Relaxed surfaces of TcV6Rh (I4/mmm)

Miller indices refer to the conventional cell with roughly a = 4.2 Å, c = 12.0 Å. A slab's termination, or an adsorbate's site, needn't be the most stable one. Unless it was free, the lattice is the bulk crystal's, which may come from another functional.

A (001) slab (3 Rh, 3 Tc and 18 V atoms), relaxed in r2SCAN with the first 12 atoms held:
24
Lattice="4.2026 0 0 0 4.2026 0 0 0 31.0493" pbc="T T F"
Rh 0 0 11.753
Tc 2.101 2.101 11.753
V 2.101 0 13.288
V 0 2.101 13.288
V 0 0 14.759
V 2.101 2.101 14.754
V 2.101 0 16.225
V 0 2.101 16.225
Tc 0 0 17.761
Rh 2.101 2.101 17.761
V 2.101 0 19.297
V 0 2.101 19.297
V 2.101 0 7.409
V 0 2.101 7.409
V 0 0 8.735
V 2.101 2.101 8.731
V 2.101 0 10.21
V 0 2.101 10.21
V 0 0 20.735
V 2.101 2.101 20.773
V 2.101 0 22.284
V 0 2.101 22.284
Rh 0 0 23.617
Tc 2.101 2.101 23.586

A (100) slab (5 Rh, 5 Tc and 30 V atoms), relaxed in r2SCAN:
40
Lattice="4.2026 0 0 0 12.0167 0 0 0 22.9653" pbc="T T F"
V 2.101 3.017 7.328
V 0 4.486 7.3
V 0 7.531 7.3
V 2.101 8.999 7.328
Rh 2.101 0 7.376
V 0 1.531 7.353
Tc 2.101 6.008 7.405
V 0 10.485 7.353
Tc 0 0 9.393
V 2.101 1.545 9.364
V 0 3.007 9.359
V 2.101 4.477 9.384
Rh 0 6.008 9.405
V 2.101 7.54 9.384
V 0 9.01 9.359
V 2.101 10.471 9.364
Rh 2.101 0 11.483
V 0 1.528 11.483
V 2.101 3.005 11.483
V 0 4.468 11.483
Tc 2.101 6.008 11.483
V 0 7.549 11.483
V 2.101 9.012 11.483
V 0 10.489 11.483
Tc 0 0 13.573
V 2.101 1.545 13.601
V 0 3.007 13.606
V 2.101 4.477 13.581
Rh 0 6.008 13.56
V 2.101 7.54 13.581
V 0 9.01 13.606
V 2.101 10.471 13.601
Rh 2.101 0 15.589
V 0 1.531 15.613
V 2.101 3.017 15.637
Tc 2.101 6.008 15.56
V 2.101 8.999 15.637
V 0 10.485 15.613
V 0 4.486 15.666
V 0 7.531 15.666

A (114) slab (5 Rh, 5 Tc and 30 V atoms), relaxed in r2SCAN:
40
Lattice="5.9434 0 0 2.9717 8.4513 0 0 0 23.0581" pbc="T T F"
V 1.505 0.034 7.341
V 4.439 0.034 7.341
V 2.972 6.433 7.321
V 5.943 6.417 7.316
Rh 2.972 2.202 7.426
Tc 5.943 2.197 7.45
V 4.482 4.323 7.382
V 7.405 4.323 7.382
Tc 2.972 0.054 9.415
Rh 5.943 0.053 9.437
V 1.472 2.217 9.418
V 4.472 2.217 9.418
V 2.972 4.343 9.407
V 5.943 4.343 9.412
V 4.453 6.412 9.385
V 7.433 6.412 9.385
V 2.972 2.224 11.511
V 5.943 2.231 11.547
V 4.458 4.312 11.481
V 7.429 4.312 11.481
Tc 2.972 6.453 11.529
Rh 5.943 6.453 11.529
V 1.486 0.143 11.577
V 4.457 0.143 11.577
V 2.972 0.113 13.646
V 1.5 2.238 13.64
V 4.443 2.238 13.64
Rh 2.972 4.402 13.621
Tc 5.943 4.401 13.644
V 5.943 0.112 13.651
V 4.453 6.495 13.673
V 7.433 6.495 13.673
Tc 2.972 2.258 15.608
Rh 5.943 2.254 15.632
V 1.51 0.132 15.676
V 4.433 0.132 15.676
V 4.476 4.421 15.717
V 7.411 4.421 15.717
V 2.972 6.474 15.737
V 5.943 6.49 15.742

A (101) slab (3 Rh, 3 Tc and 18 V atoms), relaxed in r2SCAN with the first 10 atoms held:
24
Lattice="4.2026 0 0 -2.1013 6.3652 0 0 0 25.9541" pbc="T T F"
V 2.101 2.834 10.74
Rh 0 4.284 11.247
V 2.101 5.734 11.754
V 2.101 0.757 12.24
V 0 2.141 12.724
Tc 2.101 3.59 13.231
V 0 5.04 13.738
V 0 0.059 14.221
V 2.101 1.447 14.707
Rh 0 2.897 15.214
Rh 0 5.764 7.449
V 0 0.692 7.914
V 2.101 2.21 8.303
V 0 3.524 8.761
Tc 2.101 4.96 9.287
V 2.101 0.072 9.754
V 0 1.439 10.227
V 2.101 4.33 15.735
V 0 5.72 16.224
V 0 0.738 16.781
Tc 2.101 2.191 17.13
V 0 3.608 17.698
V 2.101 4.959 18.095
V 2.101 0.087 18.433

A (112) slab (8 Rh, 8 Tc and 48 V atoms), relaxed in r2SCAN:
64
Lattice="5.9434 0 0 0 13.4061 0 0 0 25.2171" pbc="T T F"
V 2.972 2.64 7.495
V 0 2.851 7.52
V 1.502 0.757 8.027
V 4.441 0.757 8.027
V 1.563 7.339 8.116
V 4.381 7.339 8.116
Rh 0 5.434 8.632
Tc 2.972 5.473 8.647
Rh 0 12.175 8.699
Tc 2.972 12.175 8.722
V 1.453 10.09 9.22
V 4.49 10.09 9.22
V 1.49 3.345 9.283
V 4.453 3.345 9.283
V 0 8.116 9.879
V 2.972 8.111 9.9
V 0 1.394 9.951
V 2.972 1.372 9.977
V 1.488 6.088 10.606
V 4.455 6.088 10.606
V 1.498 12.778 10.62
V 4.445 12.778 10.62
Tc 0 4.061 11.302
Rh 2.972 4.051 11.301
Tc 0 10.748 11.256
Rh 2.972 10.743 11.287
V 1.485 8.738 11.906
V 4.458 8.738 11.906
V 1.484 2.014 11.952
V 4.459 2.014 11.952
V 0 0.034 12.613
V 2.972 0.039 12.645
V 0 6.78 12.572
V 2.972 6.785 12.604
V 1.488 4.805 13.265
V 4.456 4.805 13.265
V 1.487 11.487 13.311
V 4.457 11.487 13.311
Rh 0 2.768 13.916
Tc 2.972 2.757 13.915
Rh 0 9.482 13.93
Tc 2.972 9.477 13.962
V 1.483 0.731 14.611
V 4.46 0.731 14.611
V 1.474 7.447 14.597
V 4.47 7.447 14.597
V 0 5.446 15.24
V 2.972 5.425 15.266
V 0 12.114 15.317
V 2.972 12.109 15.338
V 1.481 3.474 15.934
V 4.462 3.474 15.934
V 1.518 10.135 15.997
V 4.425 10.135 15.997
Tc 0 8.05 16.495
Rh 2.972 8.05 16.518
Tc 0 1.346 16.57
Rh 2.972 1.385 16.585
V 1.409 12.886 17.101
V 4.535 12.886 17.101
V 1.47 6.062 17.19
V 4.474 6.062 17.19
V 2.972 3.968 17.697
V 0 4.179 17.722

A (110) slab (4 Rh, 4 Tc and 24 V atoms), relaxed in r2SCAN with the first 16 atoms held:
32
Lattice="5.9434 0 0 -2.9717 6.0083 0 0 0 24.961" pbc="T T F"
Rh 0 0 10.252
Tc 2.972 0 10.252
V 0 3.007 10.252
V 2.972 3.002 10.252
V 1.486 1.536 11.738
V 4.458 1.536 11.738
V -1.486 4.473 11.738
V 1.486 4.473 11.738
Tc 0 0 13.223
Rh 2.972 0 13.223
V 0 3.002 13.223
V 2.972 3.007 13.223
V 1.486 1.536 14.709
V 4.458 1.536 14.709
V -1.486 4.473 14.709
V 1.486 4.473 14.709
Tc 0 0 7.447
Rh 2.972 0 7.399
V 0 2.972 7.407
V 2.972 3.037 7.407
V 1.486 1.534 8.735
V 4.458 1.534 8.735
V -1.486 4.474 8.735
V 1.486 4.474 8.735
Rh 0 0 16.243
Tc 2.972 0 16.207
V 0 2.993 16.206
V 2.972 3.015 16.206
V 1.627 1.614 17.575
V 4.316 1.614 17.575
V -1.345 4.394 17.575
V 1.345 4.394 17.575

A (116) slab (14 Rh, 14 Tc and 84 V atoms), relaxed in r2SCAN:
112
Lattice="5.9434 0 0 0 21.5016 0 0 0 26.1857" pbc="T T F"
Tc 0 0.137 7.511
Rh 2.972 0.103 7.468
V 1.439 2.04 7.836
V 4.505 2.04 7.836
V 1.487 12.9 7.934
V 4.457 12.9 7.934
V 0 4.139 8.161
V 2.972 4.135 8.171
V 0 14.899 8.154
V 2.972 14.916 8.18
V 1.471 6.135 8.549
V 4.472 6.135 8.549
V 1.467 16.934 8.532
V 4.476 16.934 8.532
Rh 0 8.225 9.03
Tc 2.972 8.215 9.043
Rh 0 18.995 8.99
Tc 2.972 19.004 9.012
V 1.514 10.286 9.287
V 4.429 10.286 9.287
V 1.464 21.104 9.369
V 4.479 21.104 9.369
V 0 12.438 9.737
V 2.972 12.44 9.746
V 0 1.703 9.843
V 2.972 1.693 9.811
V 1.491 3.733 10.187
V 4.452 3.733 10.187
V 1.488 14.505 10.171
V 4.455 14.505 10.171
Tc 0 5.777 10.613
Rh 2.972 5.768 10.632
Tc 0 16.562 10.589
Rh 2.972 16.561 10.605
V 1.497 7.896 11.011
V 4.446 7.896 11.011
V 1.499 18.66 11.009
V 4.444 18.66 11.009
V 0 9.98 11.379
V 2.972 9.962 11.371
V 2.972 20.709 11.44
V 0 20.713 11.465
V 1.488 1.266 11.845
V 4.456 1.266 11.845
V 1.484 12.011 11.792
V 4.46 12.011 11.792
Rh 0 14.111 12.249
Rh 0 3.369 12.306
Tc 2.972 3.357 12.31
Tc 2.972 14.104 12.252
V 1.485 16.211 12.723
V 4.458 16.211 12.723
V 1.486 5.45 12.757
V 4.458 5.45 12.757
V 0 7.504 13.075
V 2.972 7.498 13.111
V 0 18.246 13.081
V 2.972 18.258 13.105
V 1.486 9.552 13.429
V 4.457 9.552 13.429
V 1.487 20.293 13.463
V 4.457 20.293 13.463
Tc 0 0.898 13.933
Rh 2.972 0.891 13.937
Tc 0 11.646 13.876
Rh 2.972 11.634 13.879
V 1.484 13.736 14.341
V 4.46 13.736 14.341
V 1.488 2.991 14.393
V 4.455 2.991 14.393
V 0 15.795 14.745
V 2.972 15.791 14.721
V 0 5.04 14.815
V 2.972 5.022 14.807
V 1.474 7.106 15.174
V 4.469 7.106 15.174
V 1.473 17.844 15.177
V 4.471 17.844 15.177
Rh 0 9.234 15.554
Tc 2.972 9.225 15.573
Rh 0 19.943 15.581
Tc 2.972 19.942 15.597
V 1.484 0.497 16.014
V 4.46 0.497 16.014
V 1.481 11.27 15.999
V 4.463 11.27 15.999
V 2.972 13.299 16.343
V 0 2.563 16.44
V 2.972 2.564 16.448
V 0 13.31 16.374
V 1.508 15.4 16.817
V 4.436 15.4 16.817
V 1.458 4.716 16.898
V 4.486 4.716 16.898
Tc 0 6.788 17.142
Rh 2.972 6.778 17.156
Tc 0 17.5 17.173
Rh 2.972 17.509 17.196
V 1.5 8.867 17.637
V 4.443 8.867 17.637
V 1.504 19.57 17.653
V 4.439 19.57 17.653
V 0 0.087 18.006
V 2.972 0.103 18.031
V 0 10.867 18.015
V 2.972 10.863 18.025
V 1.485 2.102 18.251
V 4.458 2.102 18.251
V 1.533 12.962 18.35
V 4.411 12.962 18.35
Rh 0 14.899 18.717
Tc 2.972 14.865 18.675

A (103) slab (4 Rh, 4 Tc and 24 V atoms), relaxed in r2SCAN with the first 12 atoms held:
32
Lattice="4.2026 0 0 -2.1013 8.7086 0 0 0 25.7695" pbc="T T F"
Rh 2.101 6.77 10.903
V 2.101 4.189 11.241
V 2.101 1.653 11.626
V 0 7.829 12.014
Tc 0 5.248 12.352
V 0 2.668 12.69
V 0 0.135 13.079
V 2.101 6.308 13.464
Rh 2.101 3.727 13.802
V 2.101 1.147 14.14
V 0 7.319 14.525
V 0 4.787 14.914
V 0 6.048 7.497
V 0 3.667 7.796
Rh 0 1.128 8.147
V 2.101 7.272 8.448
V 2.101 4.715 8.692
V 2.101 2.121 9.083
Tc 0 8.266 9.419
V 0 5.702 9.793
V 0 3.212 10.157
V 0 0.669 10.554
Tc 0 2.221 15.281
V 2.101 8.323 15.626
V 2.101 5.815 15.959
V 2.101 3.307 16.443
Rh 2.101 0.774 16.729
V 0 6.856 17.054
V 0 4.353 17.323
V 0 1.876 17.638
Tc 2.101 7.816 17.932
V 2.101 5.404 18.285

A (314) slab (9 Rh, 9 Tc and 54 V atoms), relaxed in r2SCAN:
72
Lattice="6.7031 0 0 2.6349 13.0261 0 0 0 24.3102" pbc="T T F"
V 0.746 0.644 7.425
V 2.707 2.202 7.416
V 4.866 3.85 7.431
V 4.028 8.767 7.429
Tc 6.748 5.403 7.475
V 2.073 7.099 7.489
V 6.096 10.35 7.487
Rh 8.094 11.997 7.461
V 3.349 0.001 8.455
Tc 5.406 1.665 8.519
V 0.712 3.234 8.502
V 2.732 4.864 8.48
V 4.678 6.528 8.512
Rh 6.724 8.148 8.504
V 2.054 9.784 8.489
V 4.048 11.405 8.488
V 1.368 1.065 9.703
V 3.339 2.711 9.666
V 7.405 5.909 9.739
V 2.682 7.566 9.704
V 4.633 9.223 9.685
Tc 6.673 10.839 9.732
V 8.771 12.461 9.733
Rh 5.364 4.329 9.764
Rh 4.072 0.522 10.921
V 1.376 3.788 10.948
V 3.354 5.403 10.931
Tc 5.371 7.033 10.946
V 7.399 8.662 10.935
V 2.682 10.31 10.926
V 4.679 11.929 10.938
V 6.092 2.164 10.965
V 2.023 1.629 12.092
V 3.324 8.141 12.114
Tc 4.068 3.245 12.155
V 6.113 4.861 12.219
V 1.366 6.503 12.153
Rh 5.386 9.758 12.155
V 7.448 11.375 12.196
V 2.703 13.013 12.157
V 2.044 4.326 13.345
V 4.782 1.086 13.379
V 6.761 2.702 13.362
Rh 4.065 5.968 13.389
V 6.093 7.586 13.373
V 8.09 9.206 13.384
V 3.372 10.853 13.375
Tc 5.4 12.483 13.364
Rh 2.773 2.161 14.547
V 0.731 0.58 14.571
V 4.797 3.778 14.645
V 6.768 5.424 14.608
V 2 7.054 14.578
Tc 4.098 8.677 14.578
V 6.138 10.292 14.625
V 8.089 11.95 14.607
V 5.404 1.626 15.83
V 0.722 3.256 15.808
Tc 2.73 4.824 15.791
V 6.723 8.111 15.822
V 2.014 9.732 15.821
Rh 4.047 11.368 15.806
V 6.093 12.988 15.799
V 4.788 6.489 15.855
Tc 1.388 1.087 16.835
Rh 2.677 7.519 16.849
V 4.675 9.166 16.823
V 8.699 12.417 16.821
V 3.271 2.64 16.879
V 5.429 4.288 16.894
V 7.39 5.845 16.885
V 6.744 10.748 16.881

A (104) slab (9 Rh, 9 Tc and 54 V atoms), relaxed in r2SCAN:
72
Lattice="4.2026 0 0 0 20.6639 0 0 0 24.3906" pbc="T T F"
V 0 5.146 7.381
V 0 12.891 7.441
V 0 15.538 7.426
V 0 18.019 7.438
Rh 0 0.035 7.528
V 0 2.587 7.486
V 0 7.627 7.465
Tc 0 10.421 7.514
V 2.101 0.937 8.533
V 2.101 3.542 8.513
V 2.101 6.096 8.498
Rh 2.101 8.63 8.471
V 2.101 11.3 8.502
V 2.101 13.888 8.505
V 2.101 16.468 8.547
Tc 2.101 18.94 8.529
V 0 1.866 9.738
V 0 4.387 9.706
Tc 0 6.967 9.726
V 0 9.639 9.709
V 0 12.207 9.709
V 0 14.741 9.708
Rh 0 17.309 9.797
V 0 19.915 9.789
V 2.101 2.689 10.95
V 2.101 10.447 10.938
V 2.101 13.027 10.943
V 2.101 0.098 10.953
Rh 2.101 5.288 10.976
V 2.101 7.901 10.986
Tc 2.101 15.613 11.007
V 2.101 18.204 11.056
V 0 0.971 12.14
V 0 11.313 12.099
Tc 0 3.569 12.195
V 0 8.729 12.154
Rh 0 13.901 12.195
V 0 19.073 12.237
V 0 6.167 12.25
V 0 16.489 12.291
V 2.101 9.598 13.335
Rh 2.101 1.85 13.415
V 2.101 4.449 13.441
V 2.101 7.04 13.437
Tc 2.101 12.189 13.384
V 2.101 14.775 13.447
V 2.101 19.901 13.405
V 2.101 17.355 13.453
V 0 7.887 14.602
Rh 0 10.493 14.594
Tc 0 0.171 14.665
V 0 2.751 14.685
V 0 5.272 14.652
V 0 13.061 14.682
V 0 15.595 14.682
V 0 18.163 14.681
V 2.101 11.334 15.844
V 2.101 1.042 15.893
V 2.101 3.596 15.878
V 2.101 6.202 15.857
Tc 2.101 8.862 15.862
V 2.101 13.914 15.886
V 2.101 16.502 15.888
Rh 2.101 19.172 15.919
V 0 4.551 16.904
Rh 0 7.104 16.863
V 0 14.911 16.95
Tc 0 17.381 16.876
V 0 20.175 16.926
V 0 1.992 17.009
V 0 9.783 16.953
V 0 12.264 16.964

A (213) slab (7 Rh, 7 Tc and 42 V atoms), relaxed in r2SCAN with the first 21 atoms held:
56
Lattice="6.7031 0 0 1.3175 9.3046 0 0 0 26.2423" pbc="T T F"
V 6.103 8.627 10.909
Rh 4.068 7.017 11.107
V 2.033 5.407 11.306
V 6.759 3.789 11.532
V 4.786 2.17 11.76
Tc 2.751 0.56 11.958
V 2.033 8.254 12.156
V 6.763 6.635 12.384
V 4.786 5.017 12.61
Rh 2.751 3.407 12.809
V 0.715 1.797 13.007
V 5.441 0.179 13.233
V 4.786 7.864 13.461
Tc 2.751 6.254 13.659
V 0.715 4.644 13.858
V 5.446 3.025 14.086
V 3.468 1.407 14.312
Rh 2.751 9.102 14.51
V 7.418 7.492 14.709
V 5.441 5.873 14.934
V 3.468 4.254 15.163
V 2.767 8.225 7.512
V 7.47 6.686 7.64
Rh 5.45 5.025 7.856
V 3.449 3.403 8.094
V 1.371 1.751 8.234
V 6.132 0.1 8.42
Tc 5.479 7.804 8.646
V 3.353 6.19 8.721
V 1.41 4.56 8.969
V 6.132 2.971 9.172
Rh 4.088 1.348 9.384
V 3.379 9.037 9.6
V 1.398 7.406 9.836
V 6.122 5.789 10.047
Tc 4.043 4.172 10.259
V 2.015 2.562 10.427
V 6.77 0.948 10.665
Tc 1.46 2.641 15.361
V 6.104 1.037 15.577
V 5.44 8.739 15.821
V 3.477 7.106 16.043
Rh 1.452 5.494 16.189
V 6.118 3.894 16.415
V 4.11 2.28 16.667
V 2.162 0.646 16.946
Tc 1.42 8.312 17.062
V 6.091 6.739 17.28
V 4.074 5.112 17.529
V 2.101 3.435 17.697
Rh 6.756 1.85 17.802
V 4.786 0.178 18
V 4.093 7.866 18.232
V 1.94 6.273 18.416
Tc 6.711 4.691 18.579
V 4.781 3.133 18.756

A (105) slab (10 Rh, 10 Tc and 60 V atoms), relaxed in r2SCAN:
80
Lattice="4.2026 0 0 0 24.2065 0 0 0 24.9914" pbc="T T F"
Rh 0 2.979 7.472
V 0 5.457 7.721
V 2.101 17.555 7.815
V 0 8.049 7.867
V 2.101 20.112 7.878
V 0 10.475 8.205
V 2.101 22.617 8.224
Tc 2.101 1.118 8.487
Tc 0 13.245 8.531
V 2.101 3.699 8.586
V 0 15.769 8.69
V 2.101 6.291 8.818
V 0 18.39 8.876
V 2.101 8.857 9.075
V 0 20.95 9.072
Rh 2.101 11.364 9.347
Rh 0 23.493 9.326
V 0 1.859 9.628
V 2.101 13.994 9.582
V 0 4.505 9.874
V 2.101 16.595 9.895
V 0 7.029 10.088
V 2.101 19.14 10.108
Tc 0 9.593 10.399
Tc 2.101 21.701 10.403
V 2.101 0.133 10.676
V 0 12.257 10.658
V 2.101 2.65 10.918
V 0 14.789 10.931
V 2.101 5.206 11.155
V 0 17.314 11.193
Rh 2.101 7.791 11.433
Rh 0 19.904 11.471
V 2.101 10.39 11.749
V 0 22.497 11.741
V 0 0.825 11.988
V 2.101 12.934 11.976
V 0 3.384 12.173
V 2.101 15.491 12.198
Tc 0 5.964 12.481
Tc 2.101 18.07 12.51
V 0 8.543 12.793
V 2.101 20.65 12.818
V 0 11.1 13.016
V 2.101 23.209 13.004
V 0 13.644 13.242
V 2.101 1.537 13.25
Rh 2.101 4.13 13.52
Rh 0 16.243 13.558
V 2.101 6.72 13.798
V 0 18.828 13.836
V 2.101 9.245 14.061
V 0 21.384 14.073
V 2.101 11.777 14.333
V 0 23.901 14.316
Tc 0 2.333 14.589
Tc 2.101 14.441 14.592
V 0 4.894 14.884
V 2.101 17.005 14.903
V 0 7.439 15.096
V 2.101 19.529 15.118
V 0 10.04 15.409
V 2.101 22.175 15.364
Rh 0 12.67 15.644
Rh 2.101 0.541 15.666
V 2.101 3.084 15.92
V 0 15.177 15.916
V 2.101 5.644 16.116
V 0 17.743 16.173
V 2.101 8.265 16.302
V 0 20.335 16.405
Tc 2.101 10.789 16.461
Tc 0 22.916 16.504
V 0 1.417 16.767
V 2.101 13.559 16.787
V 0 3.922 17.113
V 2.101 15.985 17.124
V 0 6.479 17.176
V 2.101 18.577 17.27
Rh 2.101 21.055 17.519

A (211) slab (12 Rh, 12 Tc and 72 V atoms), relaxed in r2SCAN:
96
Lattice="8.9585 0 0 -4.1163 12.7586 0 0 0 25.7014" pbc="T T F"
Rh -0.052 8.438 7.477
V 6.412 4.11 7.728
V 4.317 10.419 7.687
V 2.053 6.241 7.925
V 0.059 12.545 7.908
V -2.497 8.34 8.104
V -0.576 1.945 8.155
Tc 4.041 3.995 8.33
Tc 2.039 10.292 8.321
V -0.339 6.142 8.461
V -2.408 12.512 8.531
V 6.018 1.869 8.687
V 3.977 8.228 8.666
V 1.511 3.98 8.886
V -0.606 10.386 8.881
Rh 5.979 6.095 9.088
Rh 3.892 12.439 9.082
V 3.528 1.748 9.325
V 1.496 8.117 9.411
V -1.034 3.868 9.571
V -3.088 10.244 9.565
V 3.466 5.991 9.805
V 1.404 12.365 9.8
Tc 1.002 1.713 10.024
Tc -1.06 8.085 10.094
V 5.447 3.771 10.325
V 3.406 10.146 10.344
V 0.96 5.889 10.508
V -1.11 12.283 10.504
V 7.426 1.647 10.774
V 5.384 8.03 10.771
Rh 2.937 3.718 11.008
Rh 0.886 10.096 11.016
V -1.541 5.795 11.198
V -3.603 12.184 11.196
V 4.981 1.542 11.458
V 2.941 7.918 11.488
V 0.439 3.66 11.701
V -1.614 10.042 11.703
Tc 4.936 5.733 11.935
Tc 2.87 12.11 11.932
V 2.517 1.439 12.149
V 0.46 7.813 12.176
V 6.944 3.571 12.395
V 4.893 9.948 12.396
V 2.42 5.688 12.587
V 0.352 12.074 12.577
Rh 0.002 1.386 12.841
Rh -2.06 7.762 12.86
V 4.48 3.46 13.114
V 2.432 9.832 13.124
V -0.044 5.577 13.306
V -2.109 11.959 13.306
V 6.44 1.335 13.525
V 4.384 7.709 13.552
Tc 1.964 3.415 13.766
Tc -0.086 9.797 13.769
V 6.461 5.488 14
V 4.398 11.864 13.998
V 3.959 1.23 14.213
V 1.92 7.606 14.243
V -0.517 3.353 14.503
V -2.572 9.723 14.506
Rh 3.963 5.43 14.694
Rh 1.899 11.811 14.685
V 1.517 1.118 14.93
V -0.526 7.501 14.928
V 5.94 3.259 15.193
V 3.894 9.623 15.198
V 1.453 5.377 15.377
V -0.622 11.761 15.358
Tc 7.961 1.063 15.608
Tc 5.898 7.435 15.677
V 3.435 3.157 15.897
V 1.38 9.541 15.901
V -1.024 5.28 16.13
V -3.087 11.662 16.136
V 5.404 1.031 16.29
V 3.372 7.4 16.376
Rh 0.921 3.053 16.613
Rh -1.107 9.468 16.619
V 5.39 5.168 16.815
V 3.39 11.52 16.82
V 2.923 0.92 17.035
V 0.883 7.279 17.015
V 7.24 3.006 17.24
V 5.192 9.395 17.171
Tc 2.859 5.153 17.371
Tc 0.745 11.615 17.381
V -1.482 7.203 17.546
V 0.439 0.807 17.598
V 4.848 2.907 17.776
V 2.725 9.362 17.793
V 0.488 5.038 17.974
V -1.533 11.488 18.014
Rh 6.953 0.71 18.225

A (102) slab (6 Rh, 6 Tc and 36 V atoms), relaxed in r2SCAN:
48
Lattice="4.2026 0 0 0 14.6645 0 0 0 24.8528" pbc="T T F"
V 0 9.86 7.545
V 0 2.4 7.558
V 2.101 3.676 8.226
Tc 0 0.112 8.258
Rh 0 7.365 8.278
V 2.101 11.023 8.267
V 2.101 1.233 8.996
V 0 4.848 8.999
V 2.101 8.544 8.979
V 0 12.184 9.058
Tc 2.101 6.083 9.836
V 0 9.801 9.838
Rh 2.101 13.441 9.793
V 0 2.48 9.867
V 0 0.066 10.675
V 2.101 3.675 10.71
V 0 7.363 10.707
V 2.101 10.983 10.685
V 2.101 8.558 11.542
Tc 0 12.249 11.548
V 2.101 1.26 11.593
Rh 0 4.931 11.574
V 0 2.455 12.449
V 2.101 6.195 12.448
V 0 9.779 12.405
V 2.101 13.519 12.404
V 0 0.05 13.26
Tc 2.101 3.726 13.304
V 0 7.417 13.31
Rh 2.101 11.044 13.279
V 2.101 8.612 14.146
V 0 12.3 14.142
V 2.101 1.245 14.178
V 0 4.992 14.167
V 2.101 6.173 15.015
Tc 0 9.892 15.016
V 2.101 13.494 14.986
Rh 0 2.534 15.06
V 2.101 3.791 15.795
V 0 0.077 15.857
V 0 7.431 15.873
V 2.101 11.127 15.854
Tc 2.101 1.198 16.595
V 0 4.952 16.586
Rh 2.101 8.61 16.574
V 0 12.298 16.627
V 2.101 6.114 17.308
V 2.101 13.574 17.295

A (110) slab (8 Rh, 8 Tc and 48 V atoms), relaxed in r2SCAN:
64
Lattice="5.9434 0 0 0 12.0167 0 0 0 26.4469" pbc="T T F"
V 1.404 1.513 7.476
V 4.539 1.513 7.476
V 1.567 4.495 7.476
V 4.376 4.495 7.476
Tc 0 0.09 8.756
Rh 2.972 0.061 8.775
V 0 3.008 8.771
V 2.972 3.001 8.771
Rh 0 5.947 8.775
Tc 2.972 5.918 8.756
V 0 8.875 8.895
V 2.972 9.15 8.895
V 1.492 7.566 10.213
V 4.452 7.566 10.213
V 1.48 10.459 10.213
V 4.463 10.459 10.213
V 1.483 1.506 10.275
V 4.46 1.506 10.275
V 1.489 4.502 10.275
V 4.455 4.502 10.275
V 0 9.003 11.723
V 2.972 9.022 11.723
V 0 3.013 11.752
V 2.972 2.995 11.752
Tc 0 6.023 11.754
Rh 2.972 6.027 11.757
Rh 0 11.998 11.757
Tc 2.972 12.002 11.754
V 1.484 1.536 13.219
V 4.46 1.536 13.219
V 1.488 4.472 13.219
V 4.455 4.472 13.219
V 1.484 7.544 13.228
V 4.46 7.544 13.228
V 1.488 10.481 13.228
V 4.455 10.481 13.228
Tc 0 0.015 14.693
Rh 2.972 0.019 14.69
V 0 2.995 14.724
V 2.972 3.013 14.724
Rh 0 5.989 14.69
Tc 2.972 5.994 14.693
V 0 9.021 14.694
V 2.972 9.004 14.694
V 1.492 1.558 16.234
V 4.452 1.558 16.234
V 1.48 4.451 16.234
V 4.463 4.451 16.234
V 1.483 7.515 16.172
V 4.46 7.515 16.172
V 1.489 10.51 16.172
V 4.455 10.51 16.172
V 0 2.866 17.552
V 2.972 3.142 17.552
Tc 0 6.098 17.691
Rh 2.972 6.07 17.672
V 0 9.016 17.676
V 2.972 9.009 17.676
Tc 2.972 11.927 17.691
Rh 0 11.955 17.672
V 1.404 7.521 18.971
V 4.539 7.521 18.971
V 1.567 10.504 18.971
V 4.376 10.504 18.971
